Tetragonal Pd5AuBi from first principles

This crystal was modelled from Pd5AuAs (P4/mmm; itself a constructed crystal) by replacing As by Sb, then replacing Sb by Bi.

VASP relaxed the cell in r2SCAN, with PBE PAW potentials (Pd, Au, Bi_d), a 450 eV cutoff, Gaussian smearing of 0.1 eV. That geometry also served for the hybrid HSE06 (VASP). A copy was also relaxed with PBEsol (VASP) and the machine-learned potential PET-MAD-S 1.6.

Computing times, on virtual CPUs of a shared Intel Xeon server
Method | k-points | One run
r2SCAN (VASP) | 9×9×5 | not given
PBEsol (VASP) | 9×9×5 | not given
MS-PBEl (VASP) | 9×9×5 | not given
SCAN (VASP) | 9×9×5 | not given
HSE06 (VASP) | 10×10×6 | not given
PET-MAD-S 1.6 | n/a | under 1 s on 1 CPU
PBEsol+DMFT (w2dynamics) | 10×10×6 | 21 min on 8 CPUs
One run is the wall time to compute the 7-atom cell from scratch, at fixed geometry with those k-points, plus any analysis of its bands, orbitals and charges, which differs between methods. HSE06 (VASP) takes its exact exchange from every second k-point along each axis. DMFT's k-points and times are for primitive cells, which can have fewer atoms, and one run covers its bands and all the iterations of its loop.

HSE06 tends to make a metal's bands too wide and its moments too large, so a GGA is often nearer to measurement. The density of states is a broadened average over interpolated bands, and can be 20% or more from the value at the Fermi level itself.

The crystal is tetragonal (P4/mmm). Its primitive cell in POSCAR format:
Pd5AuBi
1.0
3.9815 0 0
0 3.9815 0
0 0 7.8313
Bi Pd Au
1 5 1
Direct
0 0 0.5
0 0 0
0 0.5 0.2559
0 0.5 0.7441
0.5 0 0.2559
0.5 0 0.7441
0.5 0.5 0

Property | Method and value
Formation energy (eV/atom) | r2SCAN gives −0.135, PBEsol gives −0.115, PET-MAD-S 1.6 gives −0.124
Volume per atom (Å³) | r2SCAN gives 17.74, PBEsol gives 17.23, PET-MAD-S 1.6 gives 17.69
Bulk modulus (GPa) | r2SCAN gives 143, PBEsol gives 154, PET-MAD-S 1.6 gives 134
Density of states at E_F (states/eV per atom) | r2SCAN gives 0.61, HSE06 gives 0.41, PBEsol gives 0.66
Shear modulus (GPa) | r2SCAN gives 36, PBEsol gives 42, PET-MAD-S 1.6 gives 38
Debye temperature from elasticity (K) | r2SCAN gives 219, PBEsol gives 234, PET-MAD-S 1.6 gives 225

It has no band gap in r2SCAN, and the states at the Fermi level are mainly Pd d. It has none in HSE06 either. Dynamical mean-field theory (PBEsol+DMFT in w2dynamics; U = 5.1 eV and J = 0.7 eV on Pd d) describes the paramagnet at 600 K. Such results depend on U and J. The paramagnet is a Fermi liquid. It has a mass enhancement of 1.0 and no large unscreened d moment.

At 0 K, PBEsol finds no imaginary vibration at the zone centre.